Relaxed structures: Cmcm TiSi2(021) on F-43m ZnS(110)

3 cells of TiSi2(021) on 4 of ZnS(110), with [3-12] along [1-1-1]; the film is strained by +1.6% and −0.5% in the plane and −0.3% along its normal. The learned potential PET-MAD placed the film on the substrate, for up to three pairs of terminations. DFT then relaxed up to 6 Å on each side of the interface, with the rest of the substrate held and the rest of the film rigid, and the same atoms of each slab alone.

The strained slab of Cmcm TiSi2(021) alone (48 Si and 24 Ti atoms), relaxed in r2SCAN+rVV10:
72
Lattice="7.595 5.3705 0 -7.595 5.3705 0 0 0 25.6" pbc="T T F"
Si -1.508 4.047 6.957
Si 6.087 5.838 6.957
Si -1.508 7.628 6.957
Si 2.666 2.257 7.255
Si -4.929 4.047 7.255
Si 2.666 5.837 7.255
Ti 0.132 2.257 7.987
Ti 0.132 5.837 7.987
Ti 0.132 9.418 7.987
Ti -3.042 2.257 8.256
Ti 4.553 4.047 8.256
Ti -3.042 5.838 8.256
Si 1.952 4.047 8.766
Si -5.643 5.837 8.766
Si 1.952 7.628 8.766
Si -1.257 4.047 9.258
Si 6.338 5.837 9.258
Si -1.257 7.627 9.258
Si -3.491 4.048 10.046
Si 4.104 5.838 10.046
Si -3.491 7.628 10.046
Si 1.078 2.258 10.428
Si 1.078 5.838 10.428
Si 1.078 9.418 10.428
Ti -1.498 2.256 11.095
Ti -1.498 5.837 11.095
Ti -1.498 9.417 11.095
Ti 2.834 4.048 11.387
Ti -4.761 5.838 11.387
Ti 2.834 7.628 11.387
Si 0.265 0.468 11.981
Si 0.265 4.048 11.981
Si 0.265 7.628 11.981
Si -2.841 4.045 12.387
Si 4.754 5.835 12.387
Si -2.841 7.625 12.387
Si 2.526 2.26 13.219
Si -5.069 4.05 13.219
Si 2.527 5.84 13.219
Si -0.578 2.259 13.585
Si -0.578 5.839 13.585
Si -0.578 9.42 13.585
Ti -3.126 2.256 14.2
Ti 4.469 4.046 14.2
Ti -3.126 5.836 14.2
Ti 1.189 4.047 14.469
Ti -6.406 5.837 14.469
Ti 1.189 7.627 14.469
Si -1.366 4.05 15.131
Si 6.229 5.84 15.131
Si -1.366 7.63 15.131
Si 3.188 2.258 15.539
Si -4.407 4.048 15.539
Si 3.188 5.838 15.539
Si 0.946 2.257 16.32
Si 0.946 5.837 16.32
Si 0.946 9.417 16.32
Si -2.231 2.257 16.756
Si 5.364 4.047 16.756
Si -2.231 5.838 16.756
Ti 2.777 4.047 17.348
Ti -4.818 5.837 17.348
Ti 2.777 7.627 17.348
Ti -0.425 0.467 17.585
Ti -0.424 4.047 17.585
Ti -0.425 7.627 17.585
Si -2.957 4.048 18.245
Si 4.638 5.838 18.245
Si -2.957 7.628 18.245
Si 1.163 2.258 18.626
Si 1.163 5.838 18.626
Si 1.162 9.418 18.626
